Relaxed structures from a DFT study of an O vacancy near the interface of HfO2 on Si(001)

They can include metastable forms and reference structures, such as a clean host or a free molecule. Learned potentials proposed many of the starting structures, and made any amorphous part.

A reaction's end (H5Hf39O89Si104, charge +1), relaxed in HSE06:
237
Lattice="10.8885 0 0 0 10.8885 0 -0.3885 -0.5417 31.6355" pbc="T T T"
O 1.311 9.336 0.179
O 1.18 4.124 0.29
Si 7.625 8.373 0.395
Si 0.157 10.48 0.415
Si 5.346 10.695 0.435
Si 2.403 3.064 0.549
Si 5.822 4.96 0.739
Si 10.869 5.175 0.66
Si 2.373 8.211 0.708
Si 7.429 3.167 0.762
Si 1.232 1.306 1.69
Si 9.313 9.472 1.695
Si 6.519 1.319 1.852
Si 9.296 4.016 1.928
Si 3.964 4.095 1.937
Si 6.683 6.785 1.904
Si 3.913 9.49 1.89
Si 1.128 6.731 1.983
Si 7.999 -0.035 3.114
Si 10.715 2.59 3.147
Si 2.539 0.004 3.185
Si 5.267 8.11 3.233
Si 10.608 8.138 3.201
Si 5.2 2.64 3.286
Si 2.575 5.427 3.28
Si 8.039 5.457 3.296
Si 9.34 1.289 4.538
Si 1.177 3.999 4.531
Si 1.14 9.506 4.517
Si 6.652 9.5 4.528
Si 3.86 1.301 4.634
Si 6.613 4.046 4.568
Si 3.897 6.79 4.627
Si 9.367 6.79 4.656
Si 5.276 -0.061 5.916
Si 10.681 -0.056 5.918
Si 7.987 2.67 5.899
Si 5.253 5.395 5.948
Si 10.742 5.382 5.923
Si 2.499 8.151 5.916
Si 7.968 8.15 5.943
Si 2.506 2.678 5.952
Si 1.142 1.312 7.281
Si 6.624 1.311 7.281
Si 3.882 4.035 7.308
Si 9.349 4.033 7.257
Si 1.184 6.755 7.299
Si 6.614 6.775 7.282
Si 3.891 9.481 7.265
Si 9.333 9.486 7.309
Si 2.53 -0.044 8.604
Si 5.255 2.663 8.646
Si 10.687 2.68 8.635
Si 7.993 5.405 8.6
Si 5.232 8.113 8.631
Si 7.968 -0.047 8.665
Si 2.535 5.399 8.677
Si 10.689 8.107 8.65
Si 3.865 1.296 9.992
Si 9.338 1.332 10.001
Si 1.152 4.023 10.019
Si 6.636 4.061 9.959
Si 9.329 6.734 10.007
Si 3.913 6.754 10.024
Si 1.192 9.481 9.969
Si 6.577 9.468 10.006
Si 10.733 -0.033 11.314
Si 7.987 2.727 11.329
Si 2.539 8.13 11.344
Si 7.918 8.062 11.342
Si 5.2 -0.065 11.365
Si 2.517 2.651 11.367
Si 5.284 5.374 11.36
Si 10.689 5.385 11.388
Si 6.554 1.399 12.608
Si 9.328 9.47 12.56
Si 3.91 4.004 12.695
Si 1.211 6.752 12.694
Si 1.17 1.299 12.762
Si 9.324 4.04 12.778
Si 6.599 6.703 12.791
Si 3.861 9.45 12.774
Si 7.962 0.014 13.784
Si 10.66 8.123 13.928
Si 2.621 5.396 14.049
Si -0.166 2.691 14.126
Si 5.241 2.672 14.109
Si 5.193 8.046 14.132
Si 2.507 -0.066 14.158
Si 7.955 5.345 14.201
Si 6.66 9.562 15.132
Si 9.213 1.293 15.273
Si 1.251 4.094 15.445
Si 9.441 6.748 15.385
Si 1.092 9.388 15.398
Si 3.944 1.249 15.524
Si 6.542 3.993 15.604
Si 3.886 6.672 15.617
Si 8.097 8.324 16.42
Si 10.312 10.582 16.528
Si 1.966 7.596 16.626
Si 5.55 -0.038 16.729
Si 2.872 2.955 16.744
Si 0.315 5.863 16.686
Si 7.661 2.271 16.754
Si 5.068 5.143 17.122
O 9.162 9.478 17.186
O 6.629 1.081 17.305
O 6.982 7.623 17.332
O 3.937 3.932 17.599
H 2.158 2.282 17.947
H 8.366 2.812 17.941
O 5.005 9.876 17.946
O 10.596 0.412 17.99
H 2.166 8.013 18.032
O -0.02 5.423 18.201
O 5.657 5.727 18.531
Hf 5.97 7.988 19.018
Hf 9.207 10.224 19.272
O 7.713 8.983 19.393
Hf 0.924 1.366 19.5
O 1.704 10.325 19.508
O 3.918 7.924 19.581
O 10.592 2.876 19.702
Hf 3.711 10.038 19.69
O 8.111 0.904 19.903
O 4.362 1.124 19.852
O 8.593 6.161 19.855
Hf 10.135 4.887 19.956
O 6.041 3.041 20.08
Hf 4.034 3.238 20.312
O 10.115 8.799 20.313
O 2.552 4.626 20.48
Hf 6.875 4.975 20.495
O 5.505 9.77 20.616
O 8.553 3.801 20.691
O 6.531 7.133 20.732
O 10.535 0.429 20.757
Hf 6.262 0.907 20.776
O 2.148 2.081 20.917
O 4.869 5.086 21.117
Hf 3.371 6.653 21.151
Hf 8.384 7.876 21.178
Hf 9.204 2.032 21.4
O 0.378 5.315 21.525
Hf 0.886 9.584 21.482
O 1.551 7.674 21.582
O 2.961 10.118 21.605
O 7.652 9.9 21.88
O 7.327 1.935 22.208
O 4.083 2.895 22.284
Hf 1.684 3.867 22.271
O 4.445 7.714 22.339
O 9.169 6.395 22.418
O -0.19 2.845 22.514
O 6.947 4.951 22.533
O 5.251 0.48 22.637
Hf 3.209 0.854 22.782
Hf 5.729 9.144 22.777
O 3.062 5.469 22.942
O 10.238 8.779 22.861
Hf 0.184 6.796 23.011
O 1.127 -0.187 23.226
O 7.451 7.99 23.245
Hf 5.049 4.572 23.275
O 9.28 0.785 23.371
O 2.048 2.295 23.618
Hf 8.649 9.784 23.724
Hf 7.884 6.039 24.042
Hf 0.235 1.517 24.078
Hf 6.783 1.513 24.129
O 0.89 5.074 24.055
O 1.66 7.762 24.348
O 5.987 3.269 24.448
O 6.715 10.38 24.41
O 3.332 -0.234 24.5
O 5.781 6.028 24.531
O 9.964 6.678 24.844
O 5.013 8.623 24.774
Hf 2.639 6.03 24.968
O 3.7 4.287 25.101
O 8.585 4.445 25.234
Hf 1.677 9.595 25.298
O 0.295 2.889 25.534
O 5.148 1.343 25.614
O 8.888 9.634 25.708
O 0.753 0.433 25.769
O 8.018 1.535 25.763
Hf 10.556 4.829 25.784
O 7.693 7.077 25.852
Hf 4.799 10.286 25.934
Hf 5.72 7.283 26.124
Hf 4.432 3.031 26.413
O 3.697 6.868 26.491
O 1.449 5.703 26.56
Hf 9.451 7.794 26.588
O 0.376 8.749 26.729
O 3.07 9.526 26.796
Hf 7.85 3.303 26.877
O 5.992 4.198 26.922
O 6.252 9.208 27.065
Hf 8.057 -0.128 27.333
O 2.561 2.714 27.343
Hf 0.53 1.849 27.359
O 9.833 3.413 27.358
O 9.935 6.014 27.519
O 9.864 0.523 27.863
O 4.539 0.312 27.968
O 7.141 1.697 28.03
Hf 2.41 6.696 28.149
O 6.16 6.742 28.129
O 8.95 8.932 28.218
O 1.47 0.243 28.547
O 3.736 5.286 28.669
Hf -0.035 9.752 28.715
O 4.782 2.947 28.773
O 7.874 4.324 28.752
Hf 3.149 9.956 28.845
Hf 5.905 4.893 28.908
Hf 10.156 4.648 29.033
O 1.662 8.49 29.004
O 0.586 2.999 29.081
O 6.965 -0.45 29.202
Hf 2.559 3.63 29.167
O 1.266 5.384 29.19
O 4.357 8.403 29.203
Hf 6.348 8.484 29.207
Hf 5.687 1.167 29.296
O 7.473 7.356 30.502
O 10.239 10.269 30.532
O 4.43 -0.064 30.636
O 2.788 2.438 30.756
O 5.376 4.839 30.813
H 7.242 2.288 30.912
O 9.805 5.122 30.917
H 2.639 6.996 31.187
O 6.067 9.001 31.577

A reaction's end (H5Hf39O89Si104, charge +1), relaxed in HSE06:
237
Lattice="10.8885 0 0 0 10.8885 0 -0.3885 -0.5417 31.6355" pbc="T T T"
O 1.295 9.314 0.179
O 1.175 4.1 0.28
Si 7.608 8.352 0.385
Si 0.153 10.469 0.419
Si 5.327 10.672 0.437
Si 2.407 3.05 0.538
Si 5.814 4.944 0.734
Si 10.871 5.157 0.66
Si 2.36 8.193 0.713
Si 7.419 3.147 0.761
Si 1.234 1.29 1.691
Si 9.301 9.453 1.686
Si 6.507 1.296 1.848
Si 9.291 3.997 1.923
Si 3.958 4.077 1.937
Si 6.675 6.765 1.903
Si 3.9 9.469 1.898
Si 1.123 6.709 1.991
Si 10.709 2.57 3.147
Si 7.987 10.828 3.114
Si 2.529 -0.015 3.194
Si 5.258 8.086 3.238
Si 10.595 8.117 3.2
Si 5.189 2.617 3.287
Si 2.568 5.403 3.288
Si 8.031 5.434 3.296
Si 9.332 1.265 4.538
Si 1.169 3.975 4.54
Si 1.128 9.482 4.522
Si 6.643 9.475 4.535
Si 3.853 1.278 4.643
Si 6.605 4.021 4.571
Si 3.891 6.764 4.635
Si 9.358 6.766 4.66
Si 5.267 -0.087 5.926
Si 10.669 -0.082 5.924
Si 7.978 2.643 5.904
Si 10.731 5.357 5.932
Si 2.488 8.125 5.923
Si 2.497 2.651 5.965
Si 5.244 5.366 5.957
Si 7.959 8.123 5.952
Si 1.131 1.282 7.293
Si 6.617 1.284 7.292
Si 3.874 4.007 7.323
Si 9.339 4.004 7.265
Si 1.176 6.728 7.311
Si 6.605 6.745 7.293
Si 3.881 9.453 7.274
Si 9.324 9.459 7.321
Si 2.517 -0.078 8.618
Si 10.675 2.651 8.647
Si 7.981 5.372 8.613
Si 5.22 8.081 8.643
Si 7.96 -0.075 8.68
Si 5.247 2.631 8.663
Si 2.524 5.37 8.693
Si 10.681 8.079 8.665
Si 3.853 1.261 10.006
Si 9.329 1.302 10.02
Si 1.14 3.991 10.035
Si 6.628 4.028 9.98
Si 3.904 6.724 10.044
Si 9.32 6.699 10.018
Si 1.186 9.446 9.992
Si 6.566 9.437 10.017
Si 10.732 -0.057 11.333
Si 7.905 8.026 11.35
Si 5.184 -0.104 11.381
Si 2.507 2.617 11.383
Si 7.977 2.693 11.357
Si 5.268 5.336 11.38
Si 10.676 5.353 11.407
Si 2.53 8.092 11.376
Si 6.523 1.369 12.625
Si 9.323 9.432 12.558
Si 3.893 3.968 12.72
Si 1.208 6.699 12.725
Si 1.17 1.269 12.792
Si 9.32 4.007 12.808
Si 6.586 6.668 12.804
Si 3.852 9.416 12.809
Si 7.94 -0.03 13.767
Si 10.656 8.091 13.932
Si 5.196 2.62 14.142
Si 2.592 5.321 14.103
Si 2.521 -0.08 14.2
Si -0.142 2.682 14.162
Si 7.935 5.314 14.22
Si 5.18 7.992 14.163
Si 6.654 9.523 15.135
Si 9.209 1.255 15.229
Si 9.443 6.711 15.386
Si 1.093 9.356 15.401
Si 3.887 1.272 15.618
Si 1.306 3.992 15.564
Si 6.497 3.961 15.613
Si 3.867 6.604 15.655
Si 8.112 8.298 16.417
Si 10.299 10.556 16.496
Si 1.951 7.56 16.636
Si 5.545 -0.047 16.708
Si 7.651 2.233 16.692
Si 0.316 5.818 16.682
Si 2.716 2.756 17.107
Si 5.024 5.059 17.186
O 9.164 9.46 17.188
O 6.652 1.049 17.299
O 7.013 7.591 17.346
O 3.936 3.855 17.789
O 10.556 0.439 17.944
H 8.348 2.809 17.882
H 2.135 7.972 18.047
O 5.05 9.865 17.958
O -0.047 5.47 18.223
O 5.679 5.697 18.553
H 9.815 2.698 18.676
Hf 6.002 7.99 19.002
Hf 1.114 1.37 19.268
O 10.519 2.875 19.321
Hf 9.214 10.27 19.257
O 7.719 9.008 19.399
O 1.761 10.379 19.378
O 3.951 7.962 19.575
Hf 3.76 10.069 19.659
O 8.599 6.191 19.846
O 8.097 0.94 19.906
O 4.337 1.177 19.854
Hf 10.125 4.977 19.977
O 6.037 3.071 20.094
Hf 4 3.337 20.16
O 10.124 8.838 20.296
O 2.578 4.768 20.454
Hf 6.89 4.988 20.496
O 8.613 3.775 20.642
O 5.517 9.845 20.645
O 10.575 0.488 20.661
O 2.039 2.275 20.747
O 6.554 7.155 20.74
Hf 6.23 1 20.771
O 4.89 5.133 21.101
Hf 3.37 6.716 21.135
Hf 8.391 7.933 21.186
Hf 9.203 1.981 21.429
O 0.409 5.347 21.52
Hf 0.854 9.653 21.463
O 2.909 10.218 21.547
O 1.553 7.74 21.562
O 7.703 9.907 21.88
O 7.339 1.959 22.23
O 3.987 2.967 22.197
Hf 1.747 3.905 22.238
O 4.448 7.789 22.333
O -0.156 2.857 22.419
O 9.187 6.416 22.394
O 6.967 4.931 22.528
O 5.251 0.544 22.644
Hf 3.222 0.873 22.791
O 10.251 8.811 22.848
Hf 5.757 9.179 22.771
O 3.078 5.535 22.93
Hf 0.207 6.831 22.999
O 1.126 -0.161 23.229
Hf 5.029 4.598 23.228
O 9.312 0.807 23.347
O 7.472 8.009 23.252
O 2.053 2.319 23.582
Hf 8.666 9.803 23.733
O 0.905 5.106 24.046
Hf 7.899 6.047 24.029
Hf 0.25 1.563 24.057
Hf 6.776 1.532 24.15
O 1.665 7.796 24.336
O 5.884 3.253 24.422
O 6.737 10.404 24.38
O 3.349 -0.206 24.492
O 5.798 6.035 24.504
O 9.974 6.705 24.831
O 5.037 8.646 24.774
Hf 2.646 6.067 24.966
O 3.684 4.322 25.077
O 8.596 4.458 25.234
Hf 1.67 9.624 25.288
O 0.309 2.926 25.514
O 0.758 0.474 25.747
O 5.182 1.334 25.66
O 8.879 9.653 25.715
O 8.026 1.563 25.759
Hf -0.312 4.865 25.777
O 7.711 7.082 25.842
Hf 4.792 10.286 25.956
Hf 5.74 7.289 26.107
Hf 4.459 3.065 26.368
O 3.72 6.894 26.482
O 1.465 5.746 26.563
Hf 9.46 7.811 26.588
O 0.371 8.79 26.704
O 3.055 9.551 26.79
Hf 7.887 3.314 26.904
O 6.026 4.203 26.906
O 6.252 9.207 27.069
Hf 0.551 1.874 27.345
O 2.588 2.726 27.319
Hf 8.067 -0.124 27.352
O 9.872 3.444 27.357
O 9.952 6.04 27.519
O 9.875 0.55 27.855
O 4.549 0.292 27.989
O 7.165 1.697 28.048
O 6.173 6.744 28.116
Hf 2.468 6.729 28.162
O 8.968 8.953 28.217
O 1.48 0.265 28.537
O 3.774 5.284 28.641
Hf -0.031 9.776 28.714
O 4.806 2.945 28.763
O 7.893 4.328 28.756
Hf 5.927 4.893 28.908
Hf 3.139 9.972 28.86
Hf 10.216 4.675 29.035
O 1.647 8.51 28.996
O 0.624 3.017 29.07
O 6.962 -0.464 29.208
Hf 2.601 3.632 29.152
O 1.313 5.403 29.19
O 4.301 8.351 29.152
Hf 6.307 8.476 29.207
Hf 5.7 1.166 29.304
O 7.444 7.341 30.484
O 10.25 10.28 30.533
O 4.412 -0.101 30.625
O 2.802 2.436 30.746
O 5.373 4.827 30.806
H 7.228 2.267 30.907
O 9.827 5.125 30.912
H 2.627 6.985 31.188
O 6.036 8.972 31.562
